Relaxed point defects in TaTi2N3O2 (Cmcm)

Each is one defect in a periodic cell, named by the atoms that it adds and removes. Nearby atoms may have rearranged, and its site needn't be the most stable one. Unless it was free, the lattice is the bulk crystal's, which may come from another functional.

Al in place of one Ti atom (AlN30O20Ta10Ti19, charge +1), loosely relaxed in r2SCAN:
80
Lattice="0 -9.7509 0 0 0 9.9791 -9.7235 -4.8754 0" pbc="T T T"
Ti -7.838 -11.182 0.621
Ti -3.906 -11.186 0.584
Ti -9.698 -6.302 0.605
Ti -5.822 -6.299 0.581
Ti -1.93 -6.289 0.58
N -7.769 -6.754 0.706
N -3.891 -6.735 0.679
N -1.954 -1.846 0.699
N -5.869 -11.619 0.752
N -0.014 -6.764 0.755
O -3.876 -9.314 1.134
O -1.975 -4.426 1.148
O -7.777 -9.329 1.185
O -5.872 -4.444 1.186
O -0.087 -9.336 1.256
Ta -5.873 -12.658 2.488
Ta -7.793 -7.836 2.5
Ta -3.922 -7.817 2.451
N -9.718 -7.201 2.496
N -5.849 -7.217 2.478
N -1.988 -7.167 2.469
Ta -1.963 -2.881 2.464
N -3.922 -2.352 2.501
N -7.886 -12.076 2.619
Ta -0.079 -7.877 2.555
O -7.879 -9.357 3.833
O -3.911 -9.325 3.767
O -5.836 -4.439 3.816
O -1.898 -4.369 3.775
O -9.584 -14.223 3.895
N -5.853 -11.568 4.283
N -7.771 -6.784 4.284
N -3.944 -6.759 4.268
Ti -5.875 -6.276 4.35
Ti -2.101 -6.166 4.266
N -1.94 -1.816 4.252
Ti -3.855 -11.166 4.385
Ti -9.721 -6.311 4.373
Ti -7.681 -11.222 4.456
N -0.345 -6.938 4.56
N -1.465 -7.651 5.421
Ti -4.035 -8.321 5.539
Ti -7.834 -8.361 5.589
Ti -5.841 -3.488 5.627
Ti -1.958 -3.422 5.619
Al -9.511 -13.413 5.656
N -7.746 -12.79 5.718
N -5.842 -7.961 5.697
N -3.897 -2.977 5.691
N -0.011 -3.02 5.718
O -3.828 -10.161 6.146
O -2.082 -5.236 6.148
O -7.762 -10.195 6.209
O -9.686 -5.325 6.215
O -5.841 -5.333 6.151
N -3.774 -7.439 7.336
Ta -1.835 -6.758 7.428
N -9.682 -12.35 7.529
N -5.827 -12.299 7.498
Ta -7.767 -11.713 7.518
Ta -3.887 -11.683 7.472
N -7.752 -7.405 7.477
Ta -5.8 -6.852 7.489
Ta -9.702 -6.817 7.49
N -1.943 -2.519 7.486
O -7.799 -10.196 8.837
O -3.893 -10.18 8.789
O -9.7 -5.307 8.846
O -5.792 -5.313 8.785
O -1.836 -5.294 8.752
N -5.796 -7.887 9.221
N -1.939 -7.848 9.226
N -7.776 -12.773 9.306
Ti -3.838 -8.323 9.35
N -9.711 -7.884 9.273
N -3.895 -3.003 9.269
Ti -7.782 -8.322 9.378
Ti -0.008 -8.325 9.365
Ti -5.847 -3.456 9.391
Ti -1.952 -3.431 9.375

Al in place of one Ti atom (AlN30O20Ta10Ti19, charge +3), loosely relaxed in r2SCAN:
80
Lattice="0 -9.7509 0 0 0 9.9791 -9.7235 -4.8754 0" pbc="T T T"
Ti -7.825 -11.159 0.573
Ti -3.941 -11.176 0.596
Ti -9.685 -6.337 0.58
Ti -5.808 -6.29 0.598
N -5.887 -11.628 0.699
N -7.762 -6.742 0.713
N -3.895 -6.748 0.727
N -0.029 -6.735 0.736
Ti -1.974 -6.259 0.651
N -1.961 -1.814 0.701
O -7.772 -9.329 1.166
O -3.894 -9.318 1.17
O -0.04 -9.322 1.168
O -5.885 -4.44 1.162
O -1.944 -4.402 1.176
Ta -1.979 -2.871 2.44
Ta -5.88 -12.676 2.485
N -7.82 -12.08 2.515
Ta -7.773 -7.818 2.475
Ta -3.897 -7.828 2.521
Ta -0.019 -7.795 2.52
N -9.72 -7.235 2.466
N -5.813 -7.198 2.518
N -1.967 -7.171 2.475
N -3.932 -2.334 2.477
O -9.664 -14.276 3.731
O -1.931 -4.42 3.749
O -7.84 -9.351 3.798
O -3.968 -9.364 3.793
O -5.822 -4.466 3.798
Ti -1.911 -6.158 4.237
N -5.866 -11.635 4.28
N -7.764 -6.766 4.263
N -0.08 -6.842 4.328
N -1.962 -1.888 4.261
Ti -0.02 -1.529 4.344
Ti -7.79 -11.183 4.383
Ti -3.906 -11.208 4.369
N -3.789 -6.856 4.376
Ti -5.867 -6.3 4.356
Al -9.345 -13.536 5.318
Ti -7.862 -8.37 5.572
Ti -4.159 -8.387 5.572
Ti -5.829 -3.491 5.575
Ti -1.982 -3.449 5.604
N -5.91 -7.955 5.685
N -3.897 -3.016 5.705
N -0.032 -3.048 5.687
N -7.748 -12.793 5.771
O -9.623 -5.362 6.09
O -2.024 -5.36 6.087
O -5.844 -5.34 6.146
O -7.787 -10.189 6.15
O -3.794 -10.188 6.151
N -0.751 -7.757 6.509
N -3.914 -7.455 7.369
N -0.12 -7.081 7.368
N -5.794 -12.258 7.488
Ta -7.635 -11.68 7.47
Ta -3.858 -11.679 7.475
N -7.79 -7.423 7.469
Ta -9.716 -6.797 7.459
Ta -5.885 -6.814 7.502
N -1.936 -2.546 7.475
Ta -2.164 -6.624 7.612
O -7.78 -10.17 8.802
O -3.898 -10.169 8.796
O -5.812 -5.307 8.791
O -0.023 -0.405 8.765
O -2.123 -5.205 8.854
N -7.873 -12.761 9.172
N -5.822 -7.878 9.247
N -1.952 -7.83 9.229
N -9.72 -7.865 9.264
N -3.918 -2.989 9.276
Ti -3.912 -8.357 9.416
Ti -7.787 -8.33 9.373
Ti -5.844 -3.449 9.392
Ti -1.966 -3.358 9.403
Ti -0.053 -8.377 9.527

Al in place of one Ti atom (AlN30O20Ta10Ti19, charge +2, atomic moments summing to 0.7 μB), loosely relaxed in r2SCAN:
80
Lattice="0 -9.7509 0 0 0 9.9791 -9.7235 -4.8754 0" pbc="T T T"
Ti -7.807 -11.163 0.571
Ti -3.928 -11.172 0.588
Ti -9.689 -6.297 0.575
Ti -5.813 -6.285 0.597
Ti -1.976 -6.258 0.648
N -5.867 -11.615 0.702
N -7.768 -6.732 0.713
N -3.905 -6.731 0.739
N -0.026 -6.725 0.715
N -1.954 -1.811 0.703
O -0.04 -9.304 1.138
O -7.768 -9.32 1.161
O -3.898 -9.314 1.179
O -5.873 -4.433 1.159
O -1.98 -4.396 1.183
Ta -1.971 -2.868 2.442
Ta -5.868 -12.672 2.484
N -7.812 -12.092 2.493
Ta -7.777 -7.811 2.471
Ta -3.892 -7.818 2.529
Ta -0.02 -7.801 2.485
N -9.718 -7.224 2.467
N -5.813 -7.198 2.518
N -1.964 -7.172 2.478
N -3.921 -2.327 2.481
O -9.718 -14.262 3.741
O -3.952 -9.358 3.803
O -7.838 -9.347 3.793
O -5.815 -4.466 3.794
O -1.912 -4.425 3.754
Ti -1.877 -6.163 4.25
N -5.861 -11.635 4.274
N -7.761 -6.766 4.26
N -0.055 -6.822 4.288
N -1.959 -1.891 4.273
Ti -0.009 -1.514 4.35
Ti -7.805 -11.191 4.37
Ti -3.903 -11.21 4.377
N -3.786 -6.852 4.379
Ti -5.861 -6.298 4.357
Al -9.422 -13.489 5.332
Ti -7.858 -8.376 5.569
Ti -4.153 -8.379 5.583
Ti -5.853 -3.477 5.579
Ti -1.981 -3.448 5.615
N -7.772 -12.795 5.733
N -5.904 -7.955 5.685
N -0.027 -3.052 5.689
N -3.902 -3.021 5.709
O -7.771 -10.195 6.145
O -9.555 -5.372 6.076
O -2.021 -5.364 6.1
O -5.853 -5.335 6.143
O -3.816 -10.19 6.157
N -0.884 -7.895 6.564
N -3.898 -7.439 7.374
N -5.831 -12.262 7.477
Ta -7.725 -11.701 7.461
Ta -3.885 -11.688 7.475
N -7.785 -7.419 7.464
N -0.095 -7.259 7.471
Ta -9.711 -6.788 7.454
Ta -5.874 -6.814 7.502
N -1.94 -2.529 7.471
Ta -2.107 -6.666 7.606
O -7.801 -10.172 8.79
O -3.914 -10.169 8.798
O -5.813 -5.3 8.786
O -0.023 -0.396 8.755
O -1.968 -5.216 8.859
N -7.832 -12.753 9.221
N -5.831 -7.866 9.248
N -9.717 -7.849 9.259
N -2.001 -7.837 9.289
N -3.909 -2.992 9.265
Ti -3.912 -8.351 9.426
Ti -7.797 -8.328 9.368
Ti -0.056 -8.316 9.431
Ti -5.857 -3.437 9.382
Ti -1.956 -3.366 9.393

Al in place of one Ti atom (AlN60O40Ta20Ti39, charge -1), loosely relaxed in r2SCAN:
160
Lattice="-5.8341 -4.8754 -9.9791 -5.8341 -4.8754 9.9791 -13.6128 4.8754 0" pbc="T T T"
Ti -15.555 -1.428 -9.382
N -13.614 -1.867 -9.266
O -5.833 -4.451 -8.786
Ta -13.61 -2.929 -7.486
Ta -9.718 -2.927 -7.481
N -15.557 -2.342 -7.487
N -11.664 -2.34 -7.488
O -13.605 -4.451 -6.17
O -9.713 -4.455 -6.174
O -15.568 0.422 -6.173
O -5.833 -4.416 -6.108
N -21.393 -1.861 -5.707
N -17.502 -1.862 -5.707
N -13.611 -1.868 -5.707
N -9.715 -1.873 -5.703
Ti -9.723 -6.309 -5.59
Ti -19.445 -1.401 -5.59
Ti -15.552 -1.434 -5.588
Ti -11.651 -1.439 -5.583
Ti -7.743 -1.446 -5.58
Ti -9.668 -3.46 -4.397
Al -5.834 -3.515 -4.395
Ti -17.506 -3.442 -4.393
Ti -13.601 -3.449 -4.393
Ti -15.617 1.419 -4.396
N -19.447 -2.988 -4.28
N -15.557 -3.018 -4.275
N -11.661 -3.014 -4.278
N -7.757 -3.04 -4.282
N -3.914 -3.039 -4.283
N -13.618 1.863 -4.277
O -13.611 -5.309 -3.814
O -9.726 -5.312 -3.816
O -19.448 -0.393 -3.799
O -15.555 -0.435 -3.816
O -11.662 -0.431 -3.813
O -7.778 -0.439 -3.812
N -11.668 -7.419 -2.494
Ta -13.612 -6.827 -2.494
Ta -9.724 -6.825 -2.495
N -5.836 -2.565 -2.495
N -21.387 -2.53 -2.498
N -17.509 -2.531 -2.498
N -13.611 -2.543 -2.496
N -9.714 -2.546 -2.501
Ta -15.558 -1.95 -2.5
Ta -11.659 -1.957 -2.508
Ta -7.765 -1.966 -2.509
Ta -3.907 -1.965 -2.509
Ta -19.447 -1.906 -2.518
N -15.57 2.333 -2.501
N -11.672 2.338 -2.495
Ta -13.625 2.92 -2.503
O -21.389 -5.306 -1.18
O -17.506 -5.304 -1.181
O -13.613 -5.309 -1.179
O -9.725 -5.308 -1.181
O -19.448 -0.422 -1.162
O -15.56 -0.432 -1.181
O -11.667 -0.434 -1.181
O -7.771 -0.434 -1.18
O -3.905 -0.435 -1.18
N -13.613 -7.892 -0.714
N -9.722 -7.89 -0.715
N -19.446 -2.999 -0.721
N -15.559 -3.012 -0.718
N -11.666 -3.012 -0.719
N -7.781 -3.012 -0.714
N -3.889 -3.011 -0.713
N -13.616 1.862 -0.719
N -9.724 1.862 -0.717
Ti -11.67 -8.328 -0.587
Ti -13.614 -3.45 -0.602
Ti -21.384 -3.444 -0.601
Ti -17.516 -3.444 -0.604
Ti -9.721 -3.45 -0.604
Ti -5.837 -3.439 -0.632
Ti -15.566 1.428 -0.606
Ti -11.676 1.424 -0.605
Ti -7.782 1.419 -0.604
Ti -17.498 -6.304 0.598
Ti -13.604 -6.308 0.604
Ti -9.725 -6.307 0.603
Ti -19.447 -1.424 0.601
Ti -15.557 -1.429 0.595
Ti -11.665 -1.43 0.594
Ti -7.775 -1.43 0.592
Ti -3.892 -1.428 0.593
Ti -13.613 3.453 0.598
N -15.559 -6.743 0.712
N -11.668 -6.744 0.715
N -21.39 -1.867 0.715
N -17.503 -1.866 0.715
N -13.614 -1.869 0.712
N -9.726 -1.867 0.713
N -5.836 -1.862 0.714
N -15.559 3.01 0.711
N -11.669 3.009 0.71
O -21.387 -4.447 1.174
O -17.506 -4.447 1.175
O -13.61 -4.45 1.176
O -9.722 -4.448 1.176
O -5.835 -4.447 1.184
O -15.556 0.429 1.176
O -11.673 0.428 1.176
O -7.78 0.428 1.176
O -3.886 0.429 1.176
Ta -11.667 -7.801 2.527
N -13.61 -7.213 2.488
N -9.726 -7.212 2.488
Ta -21.397 -2.928 2.5
Ta -17.503 -2.931 2.498
Ta -13.613 -2.935 2.498
Ta -9.722 -2.934 2.496
Ta -5.836 -2.937 2.487
N -19.45 -2.343 2.496
N -15.556 -2.337 2.493
N -11.668 -2.339 2.495
N -7.78 -2.339 2.495
N -3.891 -2.343 2.494
Ta -15.557 1.949 2.492
Ta -11.671 1.95 2.493
N -13.614 2.55 2.496
O -17.502 -4.45 3.812
O -13.622 -4.449 3.814
O -9.715 -4.447 3.814
O -5.839 -4.45 3.817
O -15.55 0.431 3.811
O -11.674 0.429 3.81
N -11.668 -6.726 4.273
N -21.403 -1.872 4.277
N -17.506 -1.864 4.274
N -13.615 -1.865 4.273
N -9.725 -1.863 4.274
N -5.834 -1.869 4.275
Ti -9.754 -6.318 4.397
Ti -19.461 -1.437 4.396
Ti -15.56 -1.429 4.391
Ti -11.668 -1.429 4.39
Ti -7.775 -1.431 4.39
Ti -13.62 -3.455 5.582
Ti -9.727 -3.455 5.583
Ti -5.839 -3.452 5.586
Ti -17.518 -3.447 5.585
Ti -15.557 1.433 5.586
N -15.558 -3.011 5.702
N -11.67 -3.015 5.701
N -7.782 -3.015 5.703
N -3.888 -3.019 5.705
O -9.731 -5.313 6.166
O -19.46 -0.432 6.17
O -15.553 -0.426 6.166
O -11.679 -0.428 6.165
N -13.615 -2.544 7.481
N -9.725 -2.541 7.482
Ta -15.56 -1.95 7.482
Ta -11.671 -1.949 7.482
O -19.451 -0.432 8.804
N -11.669 -3.013 9.262
Ti -9.727 -3.456 9.378
